Relaxed structures from a DFT study of these cases:
- MoO2Cl2 adsorbed on a full inhibitor layer of dichlorodimethylsilane (bound by SiMe2Cl2 + H* → SiC2H6Cl* + HCl; 3.6 per nm²) on amorphous Al2O3 with 7.2 OH per nm²
- the reaction O-[C2H6ClSi]* + MoO2Cl2 → O-MoO2Cl* + [C2H6ClSi]Cl at a full inhibitor layer of dichlorodimethylsilane (bound by SiMe2Cl2 + H* → SiC2H6Cl* + HCl; 3.6 per nm²) on amorphous Al2O3 with 7.2 OH per nm²
- the reaction O-H* + MoO2Cl2 → O-MoO2Cl* + HCl at a full inhibitor layer of dichlorodimethylsilane (bound by SiMe2Cl2 + H* → SiC2H6Cl* + HCl; 3.6 per nm²) on amorphous Al2O3 with 7.2 OH per nm²
- MoO2Cl2 adsorbed on a full inhibitor layer of dichlorodimethylsilane (bound by SiMe2Cl2 + H* → SiC2H6Cl* + HCl; 3.6 per nm²), less one molecule per cell, on amorphous Al2O3 with 7.2 OH per nm²
- the reaction O-[C2H6ClSi]* + MoO2Cl2 → O-MoOCl2(O[C2H6ClSi])* at a full inhibitor layer of dichlorodimethylsilane (bound by SiMe2Cl2 + H* → SiC2H6Cl* + HCl; 3.6 per nm²), less one molecule per cell, on amorphous Al2O3 with 7.2 OH per nm²
- the reaction O-H* + MoO2Cl2 → O-MoO2Cl* + HCl at a full inhibitor layer of dichlorodimethylsilane (bound by SiMe2Cl2 + H* → SiC2H6Cl* + HCl; 3.6 per nm²), less one molecule per cell, on amorphous Al2O3 with 7.2 OH per nm²

They can include metastable forms and reference structures, such as a clean host or a free molecule. Learned potentials proposed many of the starting structures, and made any amorphous part.

A slab (Al36C8Cl6H34MoO63Si4), relaxed in r2SCAN+rVV10 with the first 52 atoms held:
152
Lattice="10.3634 0 0 -0.0736 10.699 0 0 0 32.5" pbc="T T F"
H 0.559 4.656 6
H 9.607 0.713 6.199
H 5.632 10.403 6.731
O 0.467 5.129 6.829
O 9.748 10.666 6.761
H 9.216 6.821 7.071
O 5.081 10.394 7.52
H 5.85 3.325 7.611
H 1.074 0.032 7.696
O 8.667 6.339 7.703
O 9.895 2.857 7.856
O 7.309 9.059 7.923
O 7.394 1.112 8.008
O 5.21 2.731 8.013
O 2.407 3.369 8.13
Al 9.449 4.684 8.081
Al 1.776 5.05 8.104
O 2.843 6.349 8.106
Al 8.641 10.293 8.097
O 1.708 0.529 8.281
Al 1.059 2.227 8.485
Al 5.694 1.061 8.626
O 7.882 4.029 8.639
O 9.609 8.793 8.656
Al 8.473 2.212 8.85
Al 5.698 9.097 8.78
Al 8.071 7.672 8.858
O 3.776 9.044 9.201
Al 3.864 3.176 9.336
O 0.419 4.942 9.326
O 9.387 0.712 9.424
Al 3.141 7.388 9.432
O 4.031 1.361 9.509
O 6.329 7.542 9.528
Al 2.936 10.63 9.5
O 5.972 10.427 9.972
Al 6.879 4.149 10.114
O 0.801 2.328 10.245
O 5.134 4.168 10.174
Al 10.305 8.272 10.16
O 1.593 7.613 10.329
O 9.011 7.104 10.36
O 7.605 2.534 10.503
O 2.728 4.054 10.619
Al 0.226 0.58 10.739
O 4.096 6.629 10.674
Al 0.954 4.024 10.781
O 1.936 10.629 10.955
O 7.274 5.504 11.122
Al 5.875 6.843 11.183
O 9.971 9.604 11.252
Al 4.009 4.947 11.604
Al 5.87 10.105 11.642
Al 8.893 5.925 11.699
O 10.065 4.541 11.947
Al 7.998 1.8 12.088
Al 1.998 7.274 12.084
O 9.72 1.297 12.227
O 6.369 8.463 12.234
O 4.377 10.54 12.51
O 6.868 0.533 12.59
O 2.493 5.655 12.579
O 5.239 5.961 12.608
O 0.286 7.431 12.656
Al 2.538 10.392 12.688
O 4.494 3.578 12.764
Al 10.095 9.131 12.898
O 7.596 3.113 13.149
O 2.733 8.541 13.077
O 2.298 1.414 13.316
O 8.628 5.921 13.493
O 0.871 10.23 13.553
Al 0.348 1.203 13.755
Al 3.517 2.528 13.76
Al 6.005 3.347 13.756
Al 9.723 4.334 13.81
Al 7.101 8.567 13.936
Al 5.394 0.228 14.033
O 8.841 8.594 13.958
Al 2.273 5.402 14.323
Al 5.152 6.178 14.303
O 0.246 2.875 14.378
Al 9.961 7.039 14.429
O 5.076 1.906 14.462
O 0.565 5.506 14.515
H 1.665 3.334 14.823
O 2.617 3.706 14.758
O 6.507 7.162 14.788
O 6.037 4.726 14.885
O 3.518 6.573 14.87
O 3.954 9.925 14.937
O 6.677 10.072 14.873
Al 2.835 8.34 14.953
O 9.404 0.878 15.067
Al 7.653 5.605 15.055
O 0.994 8.01 15.188
O 8.655 4.125 15.305
Al 9.351 2.569 15.824
Al 8.048 0.115 15.899
O 8.84 6.723 15.863
H 4.03 10.09 15.894
H 0.898 8.1 16.15
O 7.682 1.799 16.587
H 4.88 3.494 16.582
O 2.892 8.457 16.734
H 9.186 6.677 16.764
H 4.544 1.86 17.177
H 5.869 7.261 17.208
O 8.313 9.713 17.169
O 10.324 2.712 17.259
C 5.039 2.798 17.404
H 6.915 5.081 17.426
H 4.598 6.043 17.517
Cl 1.928 4.997 17.632
Si 6.839 2.655 17.732
H 8.557 4.498 17.813
C 5.068 6.957 17.888
C 7.499 4.372 18.02
Si 3.804 8.307 18.034
Cl 4.906 10.119 18.103
H 2.626 1.525 18.297
H 4.582 3.234 18.292
Si 0.888 3.326 18.411
Cl 10.103 7.593 18.436
H 0.548 10.655 18.533
Si 8.877 9.333 18.618
H 5.505 6.725 18.859
C 2.173 2.156 19.06
H 7.318 4.634 19.064
C 10.09 10.57 19.246
H 9.699 0.851 19.347
H 7.079 7.919 19.509
Cl 7.098 1.69 19.567
H 2.967 2.715 19.558
C 2.895 8.263 19.641
H 9.817 4.946 19.667
H 2.167 9.072 19.702
H 1.714 1.503 19.803
H 2.365 7.315 19.756
C 10.333 4.011 19.878
C 7.631 8.786 19.871
H 6.915 9.574 20.104
H 9.6 3.286 20.244
H 0.135 10.271 20.213
O 4.835 4.657 20.308
H 3.605 8.368 20.463
H 0.69 4.201 20.68
H 8.155 8.498 20.786
Mo 5.345 5.16 21.827
O 5.044 6.806 21.915
Cl 7.556 4.829 22.029
Cl 4.156 4.097 23.411

A slab (Al36C8Cl6H34MoO63Si4), relaxed in r2SCAN+rVV10 with the first 52 atoms held:
152
Lattice="10.3634 0 0 -0.0736 10.699 0 0 0 32.5" pbc="T T F"
H 0.559 4.656 6
H 9.607 0.713 6.199
H 5.632 10.403 6.731
O 0.467 5.129 6.829
O 9.748 10.666 6.761
H 9.216 6.821 7.071
O 5.081 10.394 7.52
H 5.85 3.325 7.611
H 1.074 0.032 7.696
O 8.667 6.339 7.703
O 9.895 2.857 7.856
O 7.309 9.059 7.923
O 7.394 1.112 8.008
O 5.21 2.731 8.013
O 2.407 3.369 8.13
Al 9.449 4.684 8.081
Al 1.776 5.05 8.104
O 2.843 6.349 8.106
Al 8.641 10.293 8.097
O 1.708 0.529 8.281
Al 1.059 2.227 8.485
Al 5.694 1.061 8.626
O 7.882 4.029 8.639
O 9.609 8.793 8.656
Al 8.473 2.212 8.85
Al 5.698 9.097 8.78
Al 8.071 7.672 8.858
O 3.776 9.044 9.201
Al 3.864 3.176 9.336
O 0.419 4.942 9.326
O 9.387 0.712 9.424
Al 3.141 7.388 9.432
O 4.031 1.361 9.509
O 6.329 7.542 9.528
Al 2.936 10.63 9.5
O 5.972 10.427 9.972
Al 6.879 4.149 10.114
O 0.801 2.328 10.245
O 5.134 4.168 10.174
Al 10.305 8.272 10.16
O 1.593 7.613 10.329
O 9.011 7.104 10.36
O 7.605 2.534 10.503
O 2.728 4.054 10.619
Al 0.226 0.58 10.739
O 4.096 6.629 10.674
Al 0.954 4.024 10.781
O 1.936 10.629 10.955
O 7.274 5.504 11.122
Al 5.875 6.843 11.183
O 9.971 9.604 11.252
Al 4.009 4.947 11.604
Al 5.87 10.107 11.642
Al 8.893 5.926 11.698
O 10.065 4.542 11.948
Al 7.997 1.801 12.087
Al 1.997 7.275 12.083
O 9.719 1.299 12.225
O 6.369 8.463 12.231
O 4.376 10.54 12.512
O 6.868 0.533 12.59
O 2.491 5.655 12.576
O 5.239 5.959 12.607
O 0.285 7.431 12.656
Al 2.537 10.393 12.688
O 4.491 3.578 12.767
Al 10.095 9.131 12.898
O 7.593 3.114 13.148
O 2.731 8.542 13.078
O 2.298 1.416 13.316
O 8.629 5.921 13.494
O 0.869 10.232 13.551
Al 0.348 1.206 13.752
Al 3.514 2.529 13.764
Al 6.003 3.346 13.759
Al 9.723 4.337 13.811
Al 7.1 8.566 13.932
Al 5.391 0.227 14.035
O 8.84 8.595 13.956
Al 2.272 5.402 14.319
Al 5.151 6.177 14.302
O 0.246 2.877 14.379
Al 9.959 7.042 14.431
O 5.073 1.906 14.465
O 0.566 5.509 14.518
H 1.662 3.336 14.829
O 2.616 3.708 14.763
O 6.507 7.161 14.781
O 6.034 4.725 14.888
O 3.516 6.573 14.868
O 3.949 9.925 14.941
O 6.675 10.069 14.871
Al 2.832 8.339 14.955
O 9.401 0.88 15.058
Al 7.651 5.604 15.053
O 0.991 8.015 15.188
O 8.653 4.125 15.305
Al 9.347 2.567 15.822
Al 8.05 0.109 15.891
O 8.836 6.723 15.865
H 4.026 10.089 15.897
H 0.892 8.104 16.15
O 7.672 1.791 16.579
H 4.86 3.464 16.594
O 2.894 8.448 16.737
H 9.191 6.666 16.762
H 4.52 1.84 17.217
H 5.885 7.248 17.155
O 8.336 9.705 17.152
O 10.32 2.703 17.258
C 5.028 2.777 17.422
H 6.892 5.051 17.424
H 4.609 6.03 17.434
Si 6.833 2.63 17.737
Cl 1.926 4.976 17.676
H 8.536 4.484 17.821
C 5.087 6.93 17.831
C 7.478 4.351 18.025
Si 3.824 8.275 18.021
Cl 4.921 10.089 18.109
H 4.579 3.224 18.31
H 2.554 1.488 18.359
Si 0.847 3.316 18.44
Cl 10.158 7.602 18.399
H 0.563 10.671 18.535
Si 8.908 9.321 18.598
H 5.531 6.671 18.792
C 2.133 2.156 19.111
H 7.297 4.619 19.069
C 10.105 10.562 19.245
H 9.705 0.836 19.37
H 7.118 7.881 19.466
Cl 7.098 1.65 19.557
H 2.953 2.722 19.554
C 2.952 8.181 19.648
H 9.782 4.97 19.65
H 2.39 7.25 19.733
C 7.661 8.749 19.839
H 2.258 9.011 19.782
H 1.7 1.546 19.904
C 10.242 4.008 19.868
H 6.939 9.529 20.076
H 9.46 3.309 20.174
H 0.155 10.248 20.206
H 3.688 8.215 20.455
H 0.55 4.149 20.718
H 8.183 8.455 20.752
Cl 4.861 4.778 20.878
O 2.124 5.897 22.158
O 2.454 3.24 22.362
Mo 3.263 4.705 22.457
Cl 4.113 4.975 24.522

A slab (Al36C8Cl6H34MoO63Si4), relaxed in r2SCAN+rVV10 with the first 52 atoms held:
152
Lattice="10.3634 0 0 -0.0736 10.699 0 0 0 32.5" pbc="T T F"
H 0.559 4.656 6
H 9.607 0.713 6.199
H 5.632 10.403 6.731
O 0.467 5.129 6.829
O 9.748 10.666 6.761
H 9.216 6.821 7.071
O 5.081 10.394 7.52
H 5.85 3.325 7.611
H 1.074 0.032 7.696
O 8.667 6.339 7.703
O 9.895 2.857 7.856
O 7.309 9.059 7.923
O 7.394 1.112 8.008
O 5.21 2.731 8.013
O 2.407 3.369 8.13
Al 9.449 4.684 8.081
Al 1.776 5.05 8.104
O 2.843 6.349 8.106
Al 8.641 10.293 8.097
O 1.708 0.529 8.281
Al 1.059 2.227 8.485
Al 5.694 1.061 8.626
O 7.882 4.029 8.639
O 9.609 8.793 8.656
Al 8.473 2.212 8.85
Al 5.698 9.097 8.78
Al 8.071 7.672 8.858
O 3.776 9.044 9.201
Al 3.864 3.176 9.336
O 0.419 4.942 9.326
O 9.387 0.712 9.424
Al 3.141 7.388 9.432
O 4.031 1.361 9.509
O 6.329 7.542 9.528
Al 2.936 10.63 9.5
O 5.972 10.427 9.972
Al 6.879 4.149 10.114
O 0.801 2.328 10.245
O 5.134 4.168 10.174
Al 10.305 8.272 10.16
O 1.593 7.613 10.329
O 9.011 7.104 10.36
O 7.605 2.534 10.503
O 2.728 4.054 10.619
Al 0.226 0.58 10.739
O 4.096 6.629 10.674
Al 0.954 4.024 10.781
O 1.936 10.629 10.955
O 7.274 5.504 11.122
Al 5.875 6.843 11.183
O 9.971 9.604 11.252
Al 4.009 4.947 11.604
Al 5.871 10.106 11.643
Al 8.893 5.926 11.698
O 10.065 4.543 11.947
Al 7.999 1.8 12.087
Al 1.997 7.274 12.085
O 9.72 1.299 12.225
O 6.371 8.462 12.231
O 4.376 10.536 12.514
O 6.869 0.533 12.59
O 2.491 5.654 12.577
O 5.239 5.959 12.607
O 0.285 7.431 12.656
Al 2.536 10.388 12.688
O 4.496 3.575 12.763
Al 10.094 9.131 12.897
O 7.598 3.112 13.15
O 2.731 8.539 13.083
O 2.298 1.412 13.315
O 8.626 5.923 13.492
O 0.869 10.229 13.55
Al 0.352 1.205 13.752
Al 3.517 2.526 13.757
Al 6.005 3.342 13.758
Al 9.72 4.336 13.808
Al 7.1 8.561 13.933
Al 5.389 0.222 14.039
O 8.84 8.595 13.958
Al 2.27 5.401 14.32
Al 5.15 6.173 14.303
O 0.244 2.877 14.378
Al 9.959 7.042 14.432
O 5.074 1.902 14.462
O 0.563 5.509 14.511
H 1.667 3.334 14.825
O 2.618 3.705 14.753
O 6.505 7.158 14.786
O 6.034 4.721 14.887
O 3.517 6.569 14.869
O 3.954 9.917 14.949
O 6.677 10.065 14.869
Al 2.835 8.334 14.963
O 9.406 0.878 15.056
Al 7.65 5.605 15.054
O 0.994 8.012 15.193
O 8.652 4.128 15.304
Al 9.342 2.568 15.814
Al 8.054 0.107 15.883
O 8.836 6.724 15.865
H 4.043 10.072 15.906
H 0.893 8.093 16.156
O 7.66 1.795 16.548
H 4.816 3.446 16.609
O 2.901 8.434 16.747
H 9.191 6.668 16.762
H 4.524 1.793 17.179
H 5.881 7.187 17.248
O 8.349 9.72 17.155
O 10.286 2.706 17.268
C 5.007 2.736 17.413
H 6.868 5.053 17.403
H 4.561 6.006 17.456
Cl 1.89 4.996 17.605
Si 6.817 2.632 17.699
H 8.506 4.487 17.832
C 5.049 6.883 17.889
C 7.444 4.351 18.012
Si 3.817 8.262 18.042
Cl 4.947 10.06 18.101
H 4.561 3.145 18.32
H 2.578 1.559 18.397
Si 0.824 3.356 18.42
Cl 10.163 7.608 18.392
H 0.591 10.661 18.544
Si 8.92 9.33 18.599
H 5.444 6.589 18.863
C 2.113 2.225 19.124
H 7.228 4.608 19.052
C 10.13 10.559 19.252
H 9.743 0.838 19.38
H 7.097 7.917 19.44
Cl 7.153 1.628 19.511
H 2.895 2.833 19.58
H 9.746 5.016 19.625
C 2.948 8.225 19.672
H 2.379 7.3 19.788
C 7.672 8.755 19.836
H 2.266 9.068 19.787
H 1.672 1.612 19.911
C 10.254 4.082 19.855
H 6.974 9.546 20.11
H 9.516 3.37 20.235
H 0.174 10.233 20.212
H 3.694 8.273 20.47
O 5.039 4.02 20.57
H 0.607 4.284 20.657
H 8.193 8.413 20.733
Cl 4.479 1.002 21.694
Mo 5.278 3.091 21.953
Cl 7.409 3.242 22.67
O 4.335 3.803 23.139

A slab (Al36C8Cl4H34O61Si4), relaxed in r2SCAN+rVV10 with the first 52 atoms held:
147
Lattice="10.3634 0 0 -0.0736 10.699 0 0 0 27.5" pbc="T T F"
H 0.559 4.656 6
H 9.607 0.713 6.199
H 5.632 10.403 6.731
O 0.467 5.129 6.829
O 9.748 10.666 6.761
H 9.216 6.821 7.071
O 5.081 10.394 7.52
H 5.85 3.325 7.611
H 1.074 0.032 7.696
O 8.667 6.339 7.703
O 9.895 2.857 7.856
O 7.309 9.059 7.923
O 7.394 1.112 8.008
O 5.21 2.731 8.013
O 2.407 3.369 8.13
Al 9.449 4.684 8.081
Al 1.776 5.05 8.104
O 2.843 6.349 8.106
Al 8.641 10.293 8.097
O 1.708 0.529 8.281
Al 1.059 2.227 8.485
Al 5.694 1.061 8.626
O 7.882 4.029 8.639
O 9.609 8.793 8.656
Al 8.473 2.212 8.85
Al 5.698 9.097 8.78
Al 8.071 7.672 8.858
O 3.776 9.044 9.201
Al 3.864 3.176 9.336
O 0.419 4.942 9.326
O 9.387 0.712 9.424
Al 3.141 7.388 9.432
O 4.031 1.361 9.509
O 6.329 7.542 9.528
Al 2.936 10.63 9.5
O 5.972 10.427 9.972
Al 6.879 4.149 10.114
O 0.801 2.328 10.245
O 5.134 4.168 10.174
Al 10.305 8.272 10.16
O 1.593 7.613 10.329
O 9.011 7.104 10.36
O 7.605 2.534 10.503
O 2.728 4.054 10.619
Al 0.226 0.58 10.739
O 4.096 6.629 10.674
Al 0.954 4.024 10.781
O 1.936 10.629 10.955
O 7.274 5.504 11.122
Al 5.875 6.843 11.183
O 9.971 9.604 11.252
Al 4.009 4.947 11.604
Al 5.87 10.106 11.643
Al 8.893 5.926 11.699
O 10.064 4.541 11.947
Al 7.999 1.801 12.087
Al 1.997 7.274 12.084
O 9.721 1.3 12.225
O 6.368 8.461 12.233
O 4.376 10.537 12.514
O 6.869 0.533 12.589
O 2.491 5.654 12.576
O 5.239 5.959 12.607
O 0.285 7.431 12.655
Al 2.536 10.39 12.688
O 4.495 3.576 12.764
Al 10.094 9.131 12.898
O 7.596 3.112 13.15
O 2.732 8.54 13.08
O 2.298 1.414 13.316
O 8.626 5.922 13.493
O 0.87 10.231 13.551
Al 0.35 1.205 13.753
Al 3.517 2.527 13.759
Al 6.005 3.343 13.759
Al 9.721 4.336 13.809
Al 7.1 8.562 13.934
Al 5.39 0.224 14.039
O 8.84 8.594 13.957
Al 2.271 5.401 14.32
Al 5.151 6.174 14.303
O 0.245 2.877 14.38
Al 9.96 7.041 14.43
O 5.074 1.903 14.464
O 0.564 5.509 14.512
H 1.666 3.334 14.827
O 2.618 3.706 14.756
O 6.505 7.159 14.787
O 6.034 4.723 14.888
O 3.517 6.57 14.869
O 3.953 9.919 14.946
O 6.676 10.066 14.87
Al 2.834 8.335 14.958
O 9.405 0.879 15.057
Al 7.651 5.605 15.055
O 0.993 8.013 15.189
O 8.654 4.127 15.305
Al 9.344 2.568 15.82
Al 8.052 0.11 15.886
O 8.838 6.723 15.864
H 4.039 10.076 15.903
H 0.891 8.102 16.152
O 7.667 1.793 16.562
H 4.833 3.455 16.624
O 2.899 8.44 16.741
H 9.194 6.668 16.761
H 4.529 1.807 17.199
H 5.881 7.193 17.244
O 8.344 9.717 17.154
O 10.3 2.703 17.268
C 5.02 2.747 17.431
H 6.877 5.044 17.405
H 4.563 6.012 17.45
Cl 1.9 4.992 17.611
Si 6.83 2.622 17.728
H 8.517 4.488 17.835
C 5.048 6.889 17.883
C 7.456 4.348 18.018
Si 3.815 8.269 18.036
Cl 4.947 10.062 18.1
H 4.57 3.155 18.336
H 2.586 1.554 18.404
Si 0.834 3.35 18.425
Cl 10.167 7.612 18.389
H 0.583 10.668 18.541
Si 8.917 9.331 18.598
H 5.445 6.602 18.858
C 2.12 2.214 19.134
H 7.248 4.614 19.057
C 10.121 10.565 19.248
H 9.728 0.842 19.373
H 7.099 7.914 19.437
Cl 7.128 1.643 19.541
H 2.903 2.808 19.608
H 9.756 5.015 19.618
C 2.936 8.227 19.66
H 2.369 7.3 19.77
C 7.671 8.752 19.834
H 2.249 9.065 19.768
H 1.668 1.596 19.911
C 10.259 4.079 19.855
H 6.974 9.543 20.106
H 9.518 3.371 20.232
H 0.165 10.243 20.21
H 3.674 8.281 20.464
H 0.608 4.283 20.659
H 8.193 8.413 20.732

A slab (Al36C8Cl4H34O61Si4), relaxed in r2SCAN+rVV10 with the first 52 atoms held:
147
Lattice="10.3634 0 0 -0.0736 10.699 0 0 0 27.5" pbc="T T F"
H 0.559 4.656 6
H 9.607 0.713 6.199
H 5.632 10.403 6.731
O 0.467 5.129 6.829
O 9.748 10.666 6.761
H 9.216 6.821 7.071
O 5.081 10.394 7.52
H 5.85 3.325 7.611
H 1.074 0.032 7.696
O 8.667 6.339 7.703
O 9.895 2.857 7.856
O 7.309 9.059 7.923
O 7.394 1.112 8.008
O 5.21 2.731 8.013
O 2.407 3.369 8.13
Al 9.449 4.684 8.081
Al 1.776 5.05 8.104
O 2.843 6.349 8.106
Al 8.641 10.293 8.097
O 1.708 0.529 8.281
Al 1.059 2.227 8.485
Al 5.694 1.061 8.626
O 7.882 4.029 8.639
O 9.609 8.793 8.656
Al 8.473 2.212 8.85
Al 5.698 9.097 8.78
Al 8.071 7.672 8.858
O 3.776 9.044 9.201
Al 3.864 3.176 9.336
O 0.419 4.942 9.326
O 9.387 0.712 9.424
Al 3.141 7.388 9.432
O 4.031 1.361 9.509
O 6.329 7.542 9.528
Al 2.936 10.63 9.5
O 5.972 10.427 9.972
Al 6.879 4.149 10.114
O 0.801 2.328 10.245
O 5.134 4.168 10.174
Al 10.305 8.272 10.16
O 1.593 7.613 10.329
O 9.011 7.104 10.36
O 7.605 2.534 10.503
O 2.728 4.054 10.619
Al 0.226 0.58 10.739
O 4.096 6.629 10.674
Al 0.954 4.024 10.781
O 1.936 10.629 10.955
O 7.274 5.504 11.122
Al 5.875 6.843 11.183
O 9.971 9.604 11.252
Al 4.009 4.947 11.604
Al 5.875 10.103 11.639
Al 8.892 5.926 11.698
O 10.063 4.541 11.946
Al 8 1.801 12.086
Al 1.998 7.273 12.083
O 9.721 1.298 12.226
O 6.375 8.462 12.228
O 4.381 10.537 12.506
O 6.87 0.531 12.593
O 2.487 5.652 12.573
O 5.234 5.964 12.614
O 0.286 7.435 12.659
Al 2.541 10.389 12.689
O 4.499 3.575 12.757
Al 10.097 9.134 12.898
O 7.597 3.112 13.149
O 2.734 8.539 13.078
O 2.299 1.416 13.309
O 8.628 5.924 13.492
O 0.875 10.23 13.551
Al 0.357 1.207 13.749
Al 3.518 2.53 13.75
Al 6.006 3.352 13.755
Al 9.718 4.338 13.809
Al 7.101 8.56 13.93
Al 5.399 0.235 14.023
O 8.841 8.606 13.962
Al 2.27 5.401 14.318
Al 5.147 6.179 14.317
O 0.244 2.877 14.378
Al 9.961 7.041 14.43
O 5.076 1.909 14.457
O 0.564 5.508 14.51
O 2.617 3.705 14.747
H 1.664 3.334 14.816
O 6.51 7.16 14.775
O 6.033 4.723 14.889
O 3.506 6.578 14.863
O 3.931 9.951 14.923
O 6.668 10.065 14.874
Al 2.832 8.332 14.956
O 9.42 0.871 15.059
Al 7.646 5.611 15.056
O 0.997 8.012 15.196
O 8.651 4.128 15.305
Al 9.341 2.567 15.814
Al 8.066 0.1 15.872
O 8.838 6.723 15.858
H 3.935 10.118 15.876
H 0.891 8.092 16.159
O 7.664 1.779 16.542
H 4.824 3.451 16.637
O 2.926 8.49 16.739
H 9.179 6.683 16.761
H 4.548 1.766 17.097
O 8.299 9.723 17.174
O 10.286 2.694 17.271
C 5.014 2.699 17.402
H 6.912 4.996 17.383
H 5.551 10.005 17.509
Cl 1.896 4.976 17.584
Si 6.822 2.589 17.714
H 8.521 4.423 17.879
Cl 5.126 6.743 17.865
C 7.454 4.303 18.028
Si 3.789 8.35 18.078
H 4.539 3.047 18.32
Cl 10.18 7.618 18.339
C 4.82 9.871 18.312
H 4.248 0.051 18.367
H 2.564 1.588 18.366
Si 0.822 3.364 18.414
H 0.584 10.665 18.505
Si 8.922 9.321 18.594
C 2.104 2.222 19.124
H 7.206 4.588 19.053
H 5.379 9.838 19.244
C 10.134 10.558 19.224
H 9.74 0.834 19.355
Cl 7.1 1.567 19.512
H 7.024 7.999 19.457
H 2.887 2.805 19.611
H 9.76 5.039 19.614
H 2.336 7.038 19.597
C 2.87 7.985 19.643
C 10.253 4.097 19.847
H 1.652 1.579 19.879
C 7.735 8.713 19.876
H 2.154 8.776 19.871
H 9.502 3.397 20.222
H 0.193 10.239 20.179
H 7.184 9.534 20.335
H 3.597 7.935 20.458
H 0.604 4.29 20.653
H 8.304 8.208 20.66

A slab (Al36C8Cl6H34MoO63Si4), relaxed in r2SCAN+rVV10 with the first 52 atoms held:
152
Lattice="10.3634 0 0 -0.0736 10.699 0 0 0 32.5" pbc="T T F"
H 0.559 4.656 6
H 9.607 0.713 6.199
H 5.632 10.403 6.731
O 0.467 5.129 6.829
O 9.748 10.666 6.761
H 9.216 6.821 7.071
O 5.081 10.394 7.52
H 5.85 3.325 7.611
H 1.074 0.032 7.696
O 8.667 6.339 7.703
O 9.895 2.857 7.856
O 7.309 9.059 7.923
O 7.394 1.112 8.008
O 5.21 2.731 8.013
O 2.407 3.369 8.13
Al 9.449 4.684 8.081
Al 1.776 5.05 8.104
O 2.843 6.349 8.106
Al 8.641 10.293 8.097
O 1.708 0.529 8.281
Al 1.059 2.227 8.485
Al 5.694 1.061 8.626
O 7.882 4.029 8.639
O 9.609 8.793 8.656
Al 8.473 2.212 8.85
Al 5.698 9.097 8.78
Al 8.071 7.672 8.858
O 3.776 9.044 9.201
Al 3.864 3.176 9.336
O 0.419 4.942 9.326
O 9.387 0.712 9.424
Al 3.141 7.388 9.432
O 4.031 1.361 9.509
O 6.329 7.542 9.528
Al 2.936 10.63 9.5
O 5.972 10.427 9.972
Al 6.879 4.149 10.114
O 0.801 2.328 10.245
O 5.134 4.168 10.174
Al 10.305 8.272 10.16
O 1.593 7.613 10.329
O 9.011 7.104 10.36
O 7.605 2.534 10.503
O 2.728 4.054 10.619
Al 0.226 0.58 10.739
O 4.096 6.629 10.674
Al 0.954 4.024 10.781
O 1.936 10.629 10.955
O 7.274 5.504 11.122
Al 5.875 6.843 11.183
O 9.971 9.604 11.252
Al 4.009 4.947 11.604
Al 5.858 10.07 11.631
Al 8.894 5.944 11.71
O 10.033 4.526 11.945
Al 8.045 1.855 12.07
Al 1.96 7.253 12.055
O 9.732 1.323 12.238
O 6.389 8.455 12.22
O 6.903 0.565 12.503
O 2.45 5.627 12.519
O 5.242 5.959 12.614
O 0.237 7.406 12.613
O 4.452 10.513 12.671
O 4.44 3.593 12.813
Al 2.55 10.376 12.834
Al 10.094 9.12 12.889
O 2.701 8.501 13.034
O 7.57 3.125 13.149
O 2.292 1.433 13.337
O 8.573 5.939 13.503
O 0.822 10.242 13.569
Al 5.988 3.444 13.749
Al 0.328 1.218 13.796
Al 9.683 4.327 13.813
Al 5.705 0.464 13.874
Al 3.504 2.52 13.87
Al 7.1 8.565 13.925
O 8.834 8.59 13.949
Al 2.227 5.365 14.246
Al 5.117 6.205 14.311
O 0.21 2.885 14.435
O 0.533 5.523 14.442
Al 9.912 7.032 14.419
O 5.139 1.974 14.496
O 2.612 3.742 14.817
O 3.443 6.564 14.767
O 6.429 7.233 14.833
O 6.721 10.114 14.811
O 6.021 4.779 14.893
Al 2.728 8.226 14.93
H 1.702 3.345 14.986
O 3.18 9.972 15.018
O 9.342 0.908 15.1
Al 7.627 5.637 15.103
O 0.927 7.983 15.196
O 8.63 4.162 15.308
H 0.645 8.656 15.849
Al 9.307 2.606 15.869
O 8.796 6.791 15.873
Al 8.02 0.179 16.001
O 2.733 1.5 16.39
O 7.621 1.887 16.602
H 5.502 9.318 16.739
O 0.904 10.16 16.71
Mo 2.563 10.535 16.737
H 9.155 6.698 16.766
O 3.116 8.301 16.798
H 4.599 2.638 17.223
H 6.622 5.013 17.186
Cl 5.292 10.514 17.169
O 10.097 2.736 17.421
Cl 3.981 5.432 17.41
Cl 0.78 5.465 17.414
O 8.132 9.854 17.367
H 8.346 4.832 17.687
Si 6.982 2.716 17.894
C 7.321 4.54 17.882
H 6.042 7.725 18.019
C 5.174 2.551 18.145
Si 3.564 7.365 18.082
H 2.713 2.756 18.316
Si 0.444 3.699 18.497
H 4.867 1.659 18.687
C 5.23 7.777 18.749
H 4.899 3.393 18.78
H 10.306 0.609 18.894
H 7.037 4.924 18.865
Si 8.511 9.554 18.915
Cl 8.95 7.489 18.99
Cl 2.903 10.494 19.047
C 2.054 3.068 19.117
H 1.351 7.571 19.23
H 5.236 8.748 19.229
H 0.549 9.738 19.305
H 5.453 7.026 19.513
C 2.366 7.282 19.495
C 10.06 10.392 19.459
Cl 7.786 1.989 19.653
H 2.556 3.838 19.705
H 1.871 2.212 19.771
H 8.928 4.668 19.93
H 2.329 6.263 19.882
C 9.935 4.281 20.036
H 6.326 10.281 19.98
H 2.719 7.94 20.292
C 7.207 9.705 20.253
H 0.196 5.088 20.433
H 10.016 10.638 20.522
H 6.898 8.724 20.605
H 9.918 3.479 20.776
H 7.678 10.227 21.088
